Relaxed structures: amorphous SiO2/HfO2 with an oxide layer of 75% Pm and 25% Ga

Each slab has the added oxide between SiO2 below and HfO2 above. Learned potentials melted, quenched and relaxed it. DFT then relaxed only its middle, for up to 12 steps.

A slab (Ga2Hf24O108Pm6Si24), relaxed in r2SCAN:
164
Lattice="10.5 0 0 0 10.5 0 0 0 29" pbc="T T F"
O 7.487 4.775 5.12
O 4.785 4.361 5.229
O 6.222 2.207 5.392
O 2.153 3.563 5.589
O 9.976 4.324 5.554
O 9.567 6.902 5.585
Si 6.265 3.812 5.678
O 1.538 8.068 5.805
O 0.274 1.742 5.879
Si 8.825 5.439 5.883
O 8.296 1.01 6.046
O 9.984 9.557 5.974
O 6.051 10.086 5.952
Si 0.625 3.317 6.124
Si 3.409 4.463 6.112
O 2.889 5.972 6.134
O 4.306 8.141 6.209
Si 10.488 8.053 6.323
Si 6.728 1.001 6.376
Si 9.77 0.587 6.467
Si 2.859 7.511 6.574
Si 5.507 8.925 6.955
O 6.395 3.799 7.299
O 8.242 5.737 7.37
O 6.797 7.999 7.393
O 3.838 4.085 7.646
O 0.604 3.731 7.678
O 6.477 1.127 8.004
O 0.049 7.833 7.975
O 9.853 0.628 8.074
Si 7.15 6.618 8.187
O 2.609 7.785 8.158
Si 5.287 4.387 8.308
O 4.895 9.647 8.274
O 5.663 5.964 8.375
Si 1.3 8.233 8.983
Si 5.757 0.202 9.187
Si 0.869 3.538 9.271
O 1.281 9.845 9.259
Si 0.146 0.484 9.447
O 8.003 6.95 9.5
O 0.767 1.966 9.741
O 2.281 4.201 9.704
O 5.032 3.762 9.762
O 7.032 10.062 9.974
O 10.27 4.436 10.084
O 4.719 0.76 10.31
O 1.357 7.484 10.405
Si 3.618 3.972 10.582
O 9.646 10.469 10.646
Si 7.841 6.9 11.079
Si 8.125 9.979 11.172
O 6.351 6.378 11.322
O 3.297 2.668 11.431
O 3.911 5.267 11.529
Si 10.187 4.877 11.633
O 8.151 8.38 11.648
Si 3.826 1.148 11.662
O 8.872 5.862 11.829
Si 1.456 7.362 12.037
O 2.59 0.265 12.122
Si 5.386 5.471 12.235
O 0.851 5.803 12.313
O 5.936 3.95 12.412
O 7.849 0.337 12.459
O 10.294 3.537 12.525
O 0.339 8.326 12.691
O 4.941 1.442 12.887
O 2.772 7.35 12.909
Pm 0.458 0.075 13.185
Si 5.261 2.962 13.551
O 5.275 6.184 13.648
Si 10.348 3.5 14.184
Pm 6.59 0.289 14.344
O 4.03 3.653 14.261
Pm 9.611 7.085 14.289
Pm 2.862 5.589 14.427
O 6.508 2.622 14.537
O 9.266 9.342 14.522
O 10.098 1.932 14.562
O 9.245 4.634 14.579
O 5.094 8.989 14.852
O 1.232 3.839 14.975
O 1.654 0.01 15.113
Ga 5.729 7.267 15.075
O 7.478 6.758 15.581
O 0.907 6.879 15.636
Hf 3.369 9.841 15.778
O 4.569 0.905 15.881
Pm 7.447 4.18 15.857
O 4.34 6.485 15.989
O 7.839 0.614 16.152
Ga 9.138 9.819 16.221
Pm 0.859 1.912 16.595
O 9.154 3.057 17.272
O 9.399 8.27 17.299
O 3.059 8.514 17.302
O 9.881 0.351 17.623
O 2.724 0.563 17.583
O 6.306 2.765 17.559
O 6.312 5.412 17.631
O 9.551 5.681 17.621
Hf 0.755 6.806 17.593
O 2.523 5.746 17.749
O 6.081 7.986 17.684
Hf 4.63 1.462 17.828
Hf 7.825 6.92 17.927
O 6.205 0.257 18.013
Hf 7.939 1.519 18.016
Hf 4.34 6.889 17.954
O 1.004 3.225 18.592
O 4.139 3.174 18.831
O 0.962 8.301 18.948
Hf 9.621 4.198 19.07
Hf 2.625 9.642 19.137
Hf 6.157 4.162 19.173
Hf 2.519 4.368 19.23
Hf 9.779 9.512 19.227
Hf 6.104 9.288 19.296
O 7.954 8.303 19.41
O 7.922 3.057 19.5
O 4.291 8.319 19.487
O 4.331 0.382 19.646
O 4.45 5.568 19.618
O 7.883 5.591 19.604
O 0.92 0.206 19.746
O 8.116 0.331 19.668
O 0.778 5.556 19.654
O 2.653 4.406 21.313
O 6.155 4.403 21.311
O 9.65 4.405 21.31
O 2.657 9.656 21.317
O 6.151 9.654 21.311
O 9.652 9.654 21.313
O 2.653 1.683 21.509
O 6.151 1.682 21.51
O 9.652 1.681 21.507
O 2.654 6.934 21.507
O 6.153 6.931 21.505
O 9.653 6.933 21.508
Hf 0.903 0.57 21.798
Hf 4.402 0.569 21.799
Hf 7.901 0.569 21.795
Hf 0.902 5.821 21.795
Hf 4.403 5.819 21.793
Hf 7.902 5.819 21.794
Hf 2.653 3.156 22.897
Hf 6.152 3.157 22.898
Hf 9.652 3.157 22.895
Hf 2.655 8.405 22.899
Hf 6.153 8.406 22.895
Hf 9.653 8.406 22.898
O 0.902 2.011 23.322
O 4.401 2.01 23.324
O 7.903 2.011 23.32
O 0.9 4.453 23.268
O 4.404 4.452 23.269
O 7.903 4.453 23.271
O 0.904 7.26 23.322
O 4.404 7.258 23.32
O 7.903 7.26 23.319
O 0.902 9.702 23.273
O 4.406 9.701 23.275
O 7.9 9.702 23.27

A slab (Ga2Hf24O108Pm6Si24), relaxed in r2SCAN:
164
Lattice="10.5 0 0 0 10.5 0 0 0 29" pbc="T T F"
O 8.751 1.072 5.109
O 0.899 1.515 5.226
O 9.747 3.645 5.317
O 7.981 8.925 5.387
O 6.188 0.344 5.587
O 3.649 1.097 5.641
O 9.071 6.394 5.593
Si 9.928 2.061 5.697
Si 7.746 10.481 5.826
O 7.373 4.471 5.965
Si 8.949 4.845 6.098
Si 2.13 1.106 6.224
Si 8.864 7.868 6.268
O 10.311 8.581 6.347
Si 5.07 1.144 6.439
O 5.533 2.681 6.605
O 1.906 10.106 6.801
Si 6.373 3.944 7.116
O 9.815 1.931 7.326
O 8.029 0.079 7.432
O 2.064 2.247 7.358
O 5.334 5.141 7.457
Si 0.784 9.171 7.484
O 9.45 4.824 7.655
O 8.181 7.773 7.753
O 4.922 0.519 7.939
O 1.421 7.861 8.17
Si 9.256 0.728 8.265
O 7.304 3.575 8.41
O 10.433 10.126 8.496
O 3.167 4.187 8.606
Si 4.35 5.271 8.725
Si 2.384 2.801 8.821
O 3.718 6.763 8.805
Si 8.486 4.571 8.97
Si 4.124 0.245 9.31
Si 2.614 7.845 9.265
Si 8.213 7.528 9.352
O 3.269 9.347 9.356
O 7.868 5.958 9.534
O 3.25 1.585 9.557
O 9.158 1.382 9.746
O 1.024 2.893 9.681
O 9.655 7.884 9.969
O 7.013 8.414 10.049
O 5.166 4.99 10.081
O 9.254 3.922 10.221
O 5.301 0.034 10.426
Si 10.107 2.552 10.423
O 1.82 7.368 10.589
Si 0.305 7.737 11.148
Si 6.202 9.359 11.071
Si 5.033 4.508 11.603
O 3.961 3.313 11.711
O 5.031 8.517 11.94
O 0.49 9.126 11.927
O 10.374 2.294 11.997
O 10.289 6.49 12.059
O 6.475 4.153 12.207
O 7.161 10.042 12.164
O 4.44 5.827 12.487
O 2.502 1.182 12.761
Si 5.163 7.23 12.948
Si 3.398 2.521 13.046
O 6.733 6.987 13.229
Pm 0.478 0.265 13.35
Pm 0.235 4.103 13.515
Ga 7.139 5.184 13.5
O 8.921 8.697 13.672
Si 7.77 9.827 13.677
O 2.554 3.733 13.79
Ga 9.736 7.041 13.759
O 4.636 1.892 13.857
Pm 4.208 10.237 13.86
O 8.847 5.294 14.024
O 8.52 0.717 14.122
O 1.001 6.284 14.298
O 4.422 7.61 14.346
O 6.494 9.536 14.649
O 2.21 9.729 14.907
O 5.969 5.166 15.006
Pm 3.489 5.494 15.042
O 0.01 2.216 15.124
O 9.792 7.19 15.733
Pm 6.51 7.584 15.914
O 0.865 4.649 15.998
Si 0.701 6.308 15.995
Hf 8.948 1.183 16.082
O 2.907 2.25 16.122
O 5.671 2.281 16.216
O 9.385 9.792 16.226
O 2.186 7.036 16.302
O 4.228 0.004 16.595
Si 4.298 1.639 16.688
Hf 1.179 2.841 16.737
Hf 6.327 4.108 16.683
Hf 2.713 8.957 16.651
O 8.127 2.965 16.918
O 4.571 7.725 17.134
O 4.439 4.763 17.182
O 7.417 5.782 17.252
Hf 9.696 8.342 17.509
O 0.061 1.451 17.639
O 0.29 6.449 17.716
O 1.021 9.384 17.691
O 7.78 0.654 17.871
O 7.693 8.291 17.949
O 4.208 1.967 18.303
O 1.665 3.815 18.549
O 3.15 9.161 18.846
Hf 7.956 2.452 18.892
O 6.485 3.88 18.907
Hf 4.308 7.551 19.068
Hf 0.534 0.235 19.221
O 9.225 4.128 19.16
Hf 7.701 5.648 19.192
Pm 3.952 4.108 19.255
Hf 0.504 5.268 19.297
Hf 7.537 9.838 19.336
Hf 4.269 0.246 19.376
O 9.555 9.335 19.358
O 5.612 9.132 19.485
O 2.635 6.302 19.715
O 6.199 1.156 19.849
O 5.864 6.41 19.801
O 2.363 1.029 19.856
O 9.383 1.342 19.906
O 9.395 6.564 19.86
O 0.698 5.186 21.463
O 4.19 5.178 21.46
O 7.691 5.179 21.458
O 0.691 10.435 21.457
O 4.192 10.43 21.455
O 7.696 10.429 21.456
O 0.693 2.463 21.649
O 4.193 2.456 21.652
O 7.695 2.456 21.651
O 0.695 7.711 21.651
O 4.193 7.705 21.654
O 7.695 7.705 21.652
Hf 2.441 1.345 21.938
Hf 5.943 1.343 21.939
Hf 9.445 1.343 21.941
Hf 2.443 6.593 21.946
Hf 5.943 6.592 21.943
Hf 9.445 6.594 21.942
Hf 0.694 3.929 23.044
Hf 4.192 3.927 23.043
Hf 7.694 3.927 23.041
Hf 0.694 9.181 23.042
Hf 4.194 9.179 23.04
Hf 7.695 9.178 23.041
O 2.444 5.222 23.422
O 5.942 5.22 23.416
O 9.441 5.221 23.413
O 2.442 10.473 23.41
O 5.943 10.471 23.412
O 9.442 10.472 23.416
O 2.441 2.779 23.467
O 5.944 2.779 23.466
O 9.445 2.78 23.469
O 2.444 8.033 23.47
O 5.944 8.03 23.466
O 9.445 8.03 23.469

A slab (Ga2Hf24O108Pm6Si24), relaxed in r2SCAN:
164
Lattice="10.5 0 0 0 10.5 0 0 0 30" pbc="T T F"
O 8.5 3.417 5.338
O 6.526 1.433 5.857
Si 7.221 2.867 6.258
O 3.839 0.305 6.426
O 5.876 3.805 6.471
Si 9.366 3.855 6.728
Si 5.399 0.698 6.823
O 0.466 3.497 6.948
O 9.153 5.465 6.88
O 6.089 9.77 7.091
O 1.533 9.385 7.278
Si 2.679 0.043 7.574
O 8.234 2.994 7.61
O 3.312 3.668 7.571
O 7.688 7.738 7.668
O 1.906 1.447 7.806
Si 4.943 3.433 7.782
Si 1.785 3.06 7.873
O 5.182 1.82 8.013
Si 8.811 6.591 8.001
O 10.291 7.312 8.193
Si 6.584 8.789 8.258
Si 1.046 8.331 8.457
O 2.461 7.602 8.9
O 5.242 8.067 8.881
O 3.459 9.999 8.92
O 5.672 4.279 8.961
O 8.081 5.749 9.199
O 7.314 9.8 9.307
O 1.367 3.552 9.369
Si 3.756 8.474 9.452
O 0.505 9.265 9.671
Si 6.867 4.895 9.974
O 3.446 4.726 10.599
Si 2.114 3.793 10.809
Si 7.517 9.815 10.857
O 7.763 3.928 11.004
O 3.787 8.464 11.05
O 5.876 5.631 11.066
Si 0.071 9.756 11.134
O 9.035 10.214 11.15
O 2.628 2.289 11.263
O 6.448 0.38 11.486
O 7.152 8.418 11.58
O 0.85 0.517 11.762
Si 4.561 4.921 11.765
O 1.3 4.43 12.009
O 0.29 8.464 12.088
O 4.939 3.335 12.198
Si 2.144 1.269 12.396
Si 8.147 3.498 12.521
Si 3.692 9.008 12.549
O 3.222 0.058 12.706
O 8.115 1.872 12.657
Si 6.941 0.831 12.953
Si 6.67 8.546 13.13
O 4.088 5.498 13.192
O 5.11 8.986 13.279
O 9.452 3.877 13.358
O 2.614 8.117 13.367
Si 1.006 8.3 13.519
O 6.935 3.946 13.646
Si 5.476 3.117 13.688
O 7.449 9.961 13.708
O 5.8 1.508 13.889
O 2.013 1.941 13.886
O 6.908 7.245 13.904
Pm 1.953 4.526 14.126
O 0.399 6.917 14.158
O 0.768 9.589 14.444
O 8.629 5.776 15.033
O 4.818 3.479 15.101
Pm 6.141 5.779 15.295
Si 9.71 6.922 15.27
Hf 9.024 3.819 15.355
Pm 2.48 0.224 15.516
O 8.965 8.34 15.483
Pm 9.265 0.032 15.58
O 8.188 2.006 15.559
O 0.354 3.95 15.939
O 2.296 5.977 15.908
O 4.088 8.079 16.231
Pm 6.154 2.056 16.623
O 7.398 4.29 16.727
O 4.467 0.161 16.797
O 0.669 0.311 16.79
Si 3.402 6.708 16.782
O 10.175 6.76 16.833
Ga 5.689 9.006 16.838
O 6.811 7.466 16.87
O 7.254 10.25 16.953
O 4.622 5.649 17.096
Ga 8.56 7.726 17.36
Pm 0.754 5.123 18.03
O 2.763 6.713 18.327
O 9.321 9.022 18.542
O 2.404 1.294 18.574
O 5.742 3.644 18.644
O 9.333 3.834 18.646
O 9.265 1.064 18.686
O 2.612 3.987 18.722
Hf 7.545 4.822 18.717
O 5.605 9.051 18.736
O 2.335 9.281 18.705
Hf 0.684 0.098 18.793
O 5.919 1.091 18.78
Hf 4.011 0.059 18.972
O 8.603 6.554 18.967
Hf 4.237 5.172 19.098
Hf 7.634 10.434 19.065
O 6.114 6.117 19.483
O 0.651 6.694 19.978
Hf 2.303 7.845 20.134
Hf 9.423 2.567 20.224
Hf 2.329 2.655 20.217
O 0.642 1.407 20.347
Hf 5.852 2.468 20.325
Hf 5.645 7.831 20.323
Hf 9.538 7.816 20.259
O 4.069 1.414 20.481
O 3.933 6.669 20.519
O 7.628 1.343 20.573
O 7.579 3.922 20.625
O 7.573 8.926 20.605
O 0.541 9.201 20.627
O 0.608 3.86 20.716
O 4.043 9.217 20.695
O 4.182 3.916 20.76
O 2.337 2.757 22.366
O 5.834 2.761 22.368
O 9.34 2.765 22.364
O 2.339 8.009 22.357
O 5.839 8.013 22.361
O 9.338 8.015 22.365
O 2.34 0.036 22.559
O 5.841 0.04 22.554
O 9.34 0.041 22.551
O 2.338 5.283 22.553
O 5.84 5.288 22.556
O 9.337 5.292 22.562
Hf 0.586 4.173 22.848
Hf 4.088 4.168 22.847
Hf 7.589 4.175 22.849
Hf 0.589 9.423 22.843
Hf 4.09 9.422 22.843
Hf 7.59 9.424 22.844
Hf 2.339 1.506 23.95
Hf 5.84 1.506 23.949
Hf 9.341 1.508 23.946
Hf 2.34 6.757 23.941
Hf 5.84 6.759 23.944
Hf 9.339 6.762 23.95
O 0.585 2.8 24.322
O 4.085 2.801 24.326
O 7.591 2.8 24.319
O 0.591 8.052 24.316
O 4.088 8.051 24.315
O 7.588 8.053 24.317
O 0.588 0.358 24.372
O 4.092 0.359 24.371
O 7.59 0.358 24.372
O 0.591 5.611 24.373
O 4.089 5.61 24.367
O 7.587 5.612 24.378

A slab (Ga2Hf24O108Pm6Si24), relaxed in r2SCAN:
164
Lattice="10.5 0 0 0 10.5 0 0 0 29" pbc="T T F"
O 1.021 2.878 5.181
O 8.848 3.365 5.161
O 9.662 0.844 5.312
O 3.728 3.622 5.347
O 8.934 8.699 5.309
O 1.872 5.429 5.368
O 8.555 5.945 5.391
O 5.6 1.878 5.649
O 6.349 4.383 5.643
Si 10.038 2.383 5.701
Si 2.183 3.877 5.777
Si 7.954 4.515 5.907
O 3.03 7.819 5.995
Si 8.817 10.15 6.043
Si 5.149 3.364 6.095
Si 9.135 7.288 6.11
O 4.617 9.996 6.164
O 7.244 10.468 6.16
Si 1.817 6.752 6.323
O 0.26 7.228 6.288
Si 5.798 0.552 6.54
Si 4.233 8.568 6.83
O 5.679 7.827 7.025
O 10.024 2.492 7.329
O 2.139 3.711 7.397
O 8.171 4.303 7.523
O 8.223 7.359 7.469
O 9.385 9.998 7.545
O 4.959 3.397 7.722
O 2.187 6.271 7.834
O 5.723 0.973 8.122
Si 6.803 7.678 8.194
Si 9.48 3.697 8.271
O 3.749 8.803 8.344
O 1.15 9.013 8.342
O 0.044 4.913 8.373
Si 1.66 4.864 8.43
Si 10.202 9.527 8.826
Si 5.393 2.416 8.898
O 6.428 6.299 9.073
O 6.79 9.004 9.093
Si 2.484 8.926 9.343
O 10.458 0.367 9.68
O 6.438 3.477 9.704
O 9.371 3.104 9.776
O 9.255 8.674 9.836
O 4.11 2.358 9.873
O 2.191 4.332 9.875
Si 6.12 5.051 10.079
O 2.476 7.643 10.289
Si 7.791 9.221 10.342
O 2.424 10.291 10.255
O 4.476 5.042 10.415
Si 3.476 3.648 10.657
O 7.646 0.211 10.945
Si 1.012 0.333 10.924
Si 10.115 2.865 11.218
O 0.972 1.943 11.276
Ga 3.423 6.583 11.362
O 7.482 8.08 11.427
O 6.834 5.476 11.505
O 10.468 4.331 11.802
O 4.957 7.314 12
Si 6.513 6.991 12.14
O 0.529 9.847 12.08
O 9.007 2.147 12.196
O 3.469 3.358 12.196
Si 7.907 0.923 12.435
O 2.141 5.942 12.429
Si 0.899 5.048 12.963
O 6.721 1.75 13.185
Pm 9.733 8.393 13.205
O 8.251 10.209 13.436
O 7.19 7.12 13.6
O 10.405 6.037 13.82
O 1.373 3.916 14.021
Pm 7.544 3.917 14.126
Pm 3.438 2.728 14.375
O 5.837 5.308 14.702
O 0.5 8.799 14.914
O 4.069 0.536 14.967
Si 6.269 6.843 15.008
Pm 6.412 0.452 15.221
O 5.149 7.999 15.165
Pm 3 8.872 15.486
O 6.532 2.737 15.706
O 8.954 3.821 15.906
Pm 0.658 5.053 15.982
O 7.494 6.97 16.07
O 8.578 10.398 16.243
O 2.631 3.606 16.262
Ga 10.258 9.636 16.332
O 2.224 6.868 16.458
O 1.487 10.119 16.961
Hf 7.69 3.121 17.339
O 6.626 1.214 17.676
O 9.732 5.805 17.782
O 9.543 8.711 17.912
O 4.1 1.643 18.011
O 7.13 5.032 17.953
Hf 7.953 6.908 17.983
O 6.799 8.745 17.983
O 3.749 8.773 17.989
O 9.123 1.766 18.125
Hf 3.106 3.457 18.148
O 4.322 5.204 18.076
Hf 2.951 6.748 18.293
Hf 8.005 10.372 18.282
Hf 2.726 0.182 18.444
O 1.718 4.912 18.524
O 1.654 2.096 18.655
O 6.703 3.192 19.44
Hf 5.512 1.583 19.535
Hf 5.714 5.03 19.538
Hf 0.057 5.428 19.529
O 1.357 7.217 19.451
Hf 5.415 8.664 19.524
Hf 10.459 1.693 19.576
O 6.588 6.888 19.595
Hf 0.09 8.717 19.647
O 1.268 10.342 19.743
O 6.593 10.399 19.878
O 4.178 3.44 20.031
O 9.783 3.574 19.998
O 4.102 7.039 20.041
O 9.299 7.034 20.046
O 4.058 10.438 20.04
O 9.269 10.434 20.004
O 0.034 1.727 21.686
O 5.287 1.73 21.706
O 0.035 5.222 21.69
O 5.285 5.228 21.705
O 0.035 8.727 21.688
O 5.288 8.724 21.704
O 2.759 1.726 21.893
O 8.006 1.723 21.89
O 2.761 5.222 21.896
O 8.006 5.224 21.883
O 2.762 8.727 21.895
O 8.007 8.723 21.88
Hf 3.877 3.474 22.191
Hf 9.124 3.474 22.168
Hf 3.878 6.975 22.188
Hf 9.125 6.974 22.168
Hf 3.876 10.477 22.188
Hf 9.123 10.473 22.167
Hf 1.283 1.724 23.276
Hf 6.542 1.722 23.287
Hf 1.287 5.221 23.278
Hf 6.543 5.223 23.285
Hf 1.286 8.725 23.276
Hf 6.544 8.721 23.283
O 10.492 3.473 23.643
O 10.493 6.975 23.642
O 10.491 10.479 23.642
O 2.434 3.471 23.712
O 5.248 3.478 23.665
O 7.691 3.475 23.701
O 2.433 6.974 23.705
O 5.247 6.975 23.664
O 7.691 6.974 23.699
O 2.432 10.474 23.709
O 5.247 10.477 23.66
O 7.69 10.468 23.701

A slab (Ga2Hf24O108Pm6Si24), relaxed in r2SCAN:
164
Lattice="10.5 0 0 0 10.5 0 0 0 29" pbc="T T F"
O 0.013 8.662 5.245
O 0.058 4.29 5.253
O 8.322 10.027 5.324
O 9.067 2.102 5.361
O 1.52 6.485 5.496
O 8.272 7.332 5.519
O 6.614 1.457 5.643
O 2.605 4.09 5.618
O 2.578 8.879 5.585
O 8.034 4.657 5.715
Si 9.26 3.594 5.922
Si 9.034 8.709 5.894
Si 8.101 0.973 5.997
Si 1.323 4.971 5.992
Si 1.286 8.006 5.973
O 4.821 10.1 6.008
O 4.25 2.17 6.102
O 4.728 7.453 6.139
O 4.949 4.838 6.441
Si 3.943 8.838 6.435
Si 5.319 1.043 6.498
Si 3.852 3.66 6.53
Si 8.076 6.075 6.522
Si 5.199 6.271 7.145
O 6.773 6.34 7.406
O 9.481 3.463 7.539
O 9.126 8.83 7.519
O 8.233 0.871 7.62
O 1.112 4.947 7.621
O 9.29 6.03 7.604
O 1.049 8.034 7.586
O 3.565 8.89 8.014
O 5.707 0.946 8.088
O 3.523 3.583 8.09
Si 10.117 4.784 8.243
Si 10.39 8.672 8.521
O 4.507 6.543 8.592
Si 7.152 0.854 8.839
O 1.491 1.993 8.867
O 0.291 10.176 8.898
Si 3.514 7.693 9.18
Si 2.836 2.861 9.321
O 6.886 2.239 9.723
O 2.328 6.663 9.706
Si 0.933 0.799 9.828
O 10.133 7.799 9.797
O 9.969 4.856 9.872
O 7.343 10.241 9.995
O 4.069 2.12 10.087
O 2.263 3.992 10.283
O 3.763 8.569 10.524
O 2.105 0.11 10.71
Si 5.57 2.306 10.695
Si 2.385 5.49 10.84
O 10.334 1.395 10.854
Si 10.292 8.119 11.36
O 5.684 3.713 11.484
Si 10.029 5.224 11.496
Si 2.699 9.323 11.511
Si 7.01 10.458 11.622
O 3.741 5.596 11.71
O 5.749 1.047 11.753
O 1.097 5.555 11.818
O 1.375 8.246 11.759
O 9.668 9.526 11.774
O 9.449 6.803 11.879
Si 9.756 0.634 12.173
O 8.159 0.938 12.334
O 6.82 9.098 12.376
O 9.295 4.22 12.475
Si 4.869 4.704 12.5
O 3.144 9.573 12.985
O 5.828 5.766 13.231
Pm 7.544 7.23 13.431
O 0.088 0.939 13.496
O 4.24 3.76 13.67
Pm 1.756 8.022 14.195
Pm 6.182 2.165 14.319
Ga 9.233 4.229 14.415
O 10.047 8.513 14.53
O 9.23 6.049 14.602
Pm 2.103 1.825 14.707
O 4.322 0.988 14.888
O 1.887 5.913 15.008
O 4.074 7.869 14.988
O 0.312 3.566 15.119
O 7.603 3.727 15.136
Pm 4.122 5.62 15.261
O 7.473 0.675 15.394
O 2.067 10.073 15.418
Pm 9.653 0.052 15.507
O 7.521 7.978 15.552
Hf 4.125 9.687 15.695
Hf 9.47 7.312 16.131
O 2.766 3.125 16.413
Hf 1.274 4.669 16.59
O 5.728 2.507 16.829
O 0.653 1.288 16.855
O 5.708 5.785 16.895
O 0.14 8.94 17.047
O 5.777 9.597 17.002
O 8.192 5.786 17.216
O 3.097 5.461 17.285
O 0.211 6.234 17.251
Hf 6.67 7.498 17.298
Hf 7.037 0.9 17.355
Ga 1.57 10.182 17.38
Hf 7.035 4.141 17.499
O 3.233 9.383 17.539
O 8.261 2.531 17.638
O 8.857 0.158 17.868
Hf 3.922 2.886 18.08
O 0.037 3.893 18.226
O 8.44 7.909 18.175
Hf 9.999 1.947 18.589
O 3.679 1.116 18.74
O 5.24 7.686 18.731
O 5.428 4.059 18.881
Hf 4.121 5.907 18.944
Hf 9.54 5.796 18.969
Hf 4.688 9.708 18.986
Hf 9.848 9.111 19.053
O 0.85 0.069 19.17
O 6.298 0.454 19.21
O 2.859 4.017 19.412
O 7.851 4.463 19.443
O 0.197 7.465 19.587
O 2.787 6.923 19.809
O 8.695 1.591 20.287
O 0.621 2.197 20.472
O 0.214 5.256 20.632
O 3.498 9.745 20.578
O 8.566 6.507 20.727
O 5.15 5.721 20.843
O 8.739 9.338 20.783
O 6.054 9.096 20.924
Hf 1.943 0.545 21.124
Hf 1.657 3.89 21.089
Hf 6.641 4.203 21.11
Hf 7.083 0.442 21.192
O 5.947 2.281 21.265
Hf 1.549 7.152 21.346
O 1.091 9.121 21.461
O 2.97 2.441 21.616
Hf 7.221 7.625 21.872
Hf 9.641 2.126 22.035
O 2.585 5.347 22.095
O 8.274 3.621 22.156
Hf 9.43 5.434 22.252
Hf 4.429 9.261 22.327
Hf 9.814 9.405 22.493
O 0.462 0.677 22.645
O 7.151 5.697 22.558
O 3.132 7.675 22.553
O 8.463 0.583 22.7
Hf 4.556 2.032 22.698
O 0.237 3.815 22.677
Hf 4.439 5.934 22.658
O 0.013 7.094 22.738
O 5.747 0.342 22.818
O 3.234 0.324 22.857
O 5.518 7.647 23.091
O 4.887 3.982 23.172
O 8.28 8.383 23.265

A slab (Ga2Hf24O108Pm6Si24), relaxed in r2SCAN:
164
Lattice="10.5 0 0 0 10.5 0 0 0 29" pbc="T T F"
O 4.976 3.59 5.198
O 7.311 4.863 5.25
O 5.118 6.359 5.258
O 6.064 8.851 5.31
O 5.819 0.955 5.399
O 8.28 0.032 5.531
O 8.697 2.614 5.504
O 0.345 1.408 5.577
O 3.318 1.573 5.676
Si 5.746 4.946 5.714
Si 4.845 2.131 5.95
O 3.46 8.271 5.913
Si 6.719 10.214 5.935
O 9.864 5.05 6.007
Si 5.002 7.804 5.988
Si 9.296 1.217 6.08
Si 8.514 4.124 6.062
Si 1.825 1.175 6.254
O 1.703 10.051 6.26
O 1.164 7.209 6.465
Si 2.095 8.552 6.74
Si 0.31 5.913 7.039
O 5.679 4.941 7.347
O 1.847 2.175 7.542
O 5.481 2.404 7.46
O 7.958 3.794 7.558
O 5.318 7.782 7.588
O 6.62 9.999 7.572
O 9.252 0.925 7.71
O 1.253 4.799 7.772
Si 6.4 3.652 8.031
O 9.771 6.56 8.065
O 2.117 8.838 8.338
Si 1.799 3.466 8.521
Si 5.643 9.071 8.521
O 8.858 8.914 8.739
O 4.357 10.012 8.839
Si 9.051 0.018 9.025
Si 9.443 7.497 9.316
O 3.093 3.886 9.371
Si 2.839 9.86 9.382
O 6.442 3.557 9.612
O 2.379 0.877 9.675
O 0.73 2.879 9.699
O 10.42 0.222 9.863
O 7.84 0.599 9.945
O 6.287 8.597 9.917
O 8.29 6.644 10.057
O 0.245 7.678 10.282
Si 0.975 1.37 10.352
O 3.784 5.995 10.753
O 2.447 9.168 10.774
Si 3.322 4.425 10.908
Si 6.17 3.569 11.197
Si 1.25 8.309 11.391
Si 7.578 0.796 11.538
O 4.6 3.591 11.474
Si 6.167 8.592 11.539
Si 7.991 6.168 11.566
O 6.977 4.877 11.734
O 6.695 2.155 11.828
O 4.635 8.287 11.912
O 0.897 1.453 11.951
O 2.161 4.241 11.999
Si 3.78 6.908 12.117
O 6.619 10.069 12.069
O 7.115 7.423 12.208
O 2.134 7.226 12.278
O 8.905 0.99 12.37
O 9.301 5.769 12.361
Pm 10.426 3.65 12.599
O 0.379 9.008 12.554
Ga 10.389 0.195 13.197
O 4.411 6.123 13.325
O 5.632 3.818 14.205
O 0.481 4.992 14.242
Pm 0.577 7.193 14.249
Pm 5.65 1.635 14.425
Pm 3.233 4.305 14.401
O 3.524 2.188 14.548
O 9.383 2.834 14.521
Pm 6.518 5.793 14.533
O 8.994 9.872 14.625
O 0.655 0.745 14.78
O 2.553 6.781 15.241
O 9.155 6.987 15.315
O 4.434 10.389 15.316
O 6.547 8.078 15.52
Hf 9.328 1.101 15.772
Hf 9.876 4.312 15.871
Hf 8.392 8.565 16.12
Pm 2.475 1.131 16.23
O 7.298 1.109 16.158
O 1.516 3.75 16.152
O 7.777 4.626 16.157
O 4.813 5.545 16.172
Ga 5.174 9.082 16.263
Si 3.54 6.555 16.479
O 9.69 10.118 17.141
O 9.904 2.588 17.239
O 4.118 7.865 17.194
O 10.359 5.524 17.477
O 5.172 2.625 17.552
O 2.743 5.781 17.658
Hf 6.53 4.38 17.793
O 5.871 9.707 17.851
O 3.031 10.3 17.93
Hf 6.502 1.078 18.099
Hf 1.462 4.218 18.139
O 8.62 7.994 18.078
O 2.361 2.412 18.237
O 7.543 2.899 18.597
O 7.568 5.629 18.832
Hf 9.363 6.258 19.091
Hf 9.556 9.585 19.136
O 8.101 0.554 19.219
Hf 4.117 9.369 19.186
Hf 9.363 2.339 19.258
Hf 3.984 2.779 19.293
Hf 3.774 6.341 19.435
O 5.251 4.427 19.514
O 10.373 4.188 19.628
O 2.74 7.927 19.598
O 0.11 0.802 19.687
O 5.1 0.944 19.692
O 2.729 4.436 19.713
O 5.305 7.666 19.751
O 10.451 7.862 19.776
O 4.103 2.573 21.377
O 9.354 2.569 21.376
O 4.105 6.066 21.372
O 9.353 6.071 21.372
O 4.103 9.583 21.369
O 9.351 9.582 21.368
O 1.378 2.571 21.575
O 6.629 2.568 21.566
O 1.375 6.069 21.569
O 6.627 6.064 21.573
O 1.376 9.573 21.566
O 6.625 9.568 21.569
Hf 0.26 0.821 21.86
Hf 5.51 0.819 21.858
Hf 0.262 4.318 21.864
Hf 5.51 4.315 21.863
Hf 0.263 7.821 21.856
Hf 5.516 7.817 21.859
Hf 2.846 2.57 22.963
Hf 8.093 2.566 22.958
Hf 2.848 6.069 22.954
Hf 8.098 6.065 22.957
Hf 2.847 9.573 22.953
Hf 8.098 9.57 22.954
O 4.136 0.821 23.331
O 9.385 0.818 23.333
O 4.138 4.32 23.335
O 9.385 4.32 23.332
O 4.14 7.822 23.325
O 9.39 7.822 23.325
O 1.694 0.818 23.387
O 6.943 0.819 23.384
O 1.697 4.322 23.39
O 6.946 4.314 23.388
O 1.701 7.821 23.378
O 6.951 7.816 23.384
